Orthorhombic PtPO2F6 from first principles

This crystal was built from PtNO2F6 (Cmmm; itself a constructed crystal) by replacing N by P.

Structure relaxed by r2SCAN+D3(BJ) in our DFT code. Also run on that structure: PBEsol+SOC (VASP). Relaxed separately: rVV10 (our DFT code).

Computing times, on virtual CPUs of a shared Intel Xeon server
Method | k-points | One run
r2SCAN+D3(BJ) (our DFT code) | 7×7×6 | 2.8 min on 1 CPU
rVV10 (our DFT code) | 7×7×6 | 89 s on 1 CPU
PBEsol+SOC (VASP) | 7×7×6 | not given
r2SCAN+rVV10 (our DFT code) | 7×7×6 | 2.6 min on 2 CPUs
HSE06+D3(BJ) (our DFT code) | 7×7×6 | 88 s on 8 CPUs
One run is the wall time to compute the 10-atom cell from scratch, at fixed geometry with those k-points, plus any analysis of its bands, orbitals and charges, which differs between methods.

The cell's proportions changed by 38% as it relaxed. A machine-learned potential finds that this structure, once disturbed, distorts and gains at least 92 meV per atom. The formation energy's elemental references include orthorhombic P. The density of states is a broadened average over interpolated bands, and can be 20% or more from the value at the Fermi level itself. Bulk PtPO2F6 was computed with parallel spins. At its relaxed geometry under rVV10, the lower of two antiparallel starts ends within 15 meV per magnetic atom, so the true order is left open.

Property | r2SCAN+D3(BJ) | rVV10 | PBEsol+SOC
Band gap (eV) | 0.00 | 0.00 | 0.15
Formation energy (eV/atom) | −1.372 | −1.355 | n/a
Spin moment per atom (μB) | 0.10 | 0.10 | 0.08
Volume per atom (Å³) | 12.69 | 13.18 | n/a
Density of states at E_F (states/eV per atom) | 0.38 | 0.51 | n/a
Highest phonon at Γ (cm⁻¹) | 1522 | 1436 | n/a

It has no band gap in r2SCAN+D3(BJ), and the states at the Fermi level are mainly F p and Pt d.

At 0 K, r2SCAN+D3(BJ) finds it unstable, with imaginary vibration at the zone centre (down to 439i cm⁻¹).

data_PtPO2F6
_symmetry_space_group_name_H-M 'Cmmm'
_symmetry_Int_Tables_number 65
_cell_length_a 5.772
_cell_length_b 7.709
_cell_length_c 5.706
_cell_angle_alpha 90
_cell_angle_beta 90
_cell_angle_gamma 90
loop_
_atom_site_label
_atom_site_fract_x
_atom_site_fract_y
_atom_site_fract_z
P1 0 0.5 0.5
O1 0 0.3129 0.5
F1 0 0.2423 0
F2 0.2317 0 0.242
Pt1 0 0 0